Relaxed crystal structures

Hf3Sb (I-4), relaxed in PBEsol:
{"group": "I-4", "cell": {"a": 11.105, "c": 5.62}, "sites": [["Hf", "8g", 0.0228, 0.1455, 0.2247], ["Hf", "8g", 0.0821, 0.6057, 0.0452], ["Hf", "8g", 0.1871, 0.7153, 0.4866], ["Sb", "8g", 0.0324, 0.21, 0.7231]]}

W3P (I-42m), relaxed in r2SCAN:
{"group": "I-42m", "cell": {"a": 9.824, "c": 4.822}, "sites": [["W", "8f", 0.3542, 0, 0], ["W", "8i", 0.0938, 0.0938, 0.2336], ["W", "8i", 0.1997, 0.1997, 0.7285], ["P", "8g", 0.2921, 0, 0.5]]}

Nb3P (I-4), relaxed in r2SCAN:
{"group": "I-4", "cell": {"a": 10.195, "c": 5.073}, "sites": [["Nb", "8g", 0.0166, 0.1418, 0.2356], ["Nb", "8g", 0.0841, 0.5984, 0.0068], ["Nb", "8g", 0.1885, 0.7171, 0.5073], ["P", "8g", 0.0299, 0.2075, 0.7345]]}

Hf3P (I-4), relaxed in r2SCAN:
{"group": "I-4", "cell": {"a": 10.726, "c": 5.275}, "sites": [["Hf", "8g", 0.0272, 0.1379, 0.2266], ["Hf", "8g", 0.0846, 0.6079, 0.0188], ["Hf", "8g", 0.1806, 0.7157, 0.507], ["P", "8g", 0.0406, 0.2053, 0.7209]]}

Nb3Sb (I-42m), relaxed in r2SCAN:
{"group": "I-42m", "cell": {"a": 10.584, "c": 5.5}, "sites": [["Nb", "8f", 0.3467, 0, 0], ["Nb", "8i", 0.0842, 0.0842, 0.218], ["Nb", "8i", 0.2227, 0.2227, 0.774], ["Sb", "8g", 0.2856, 0, 0.5]]}
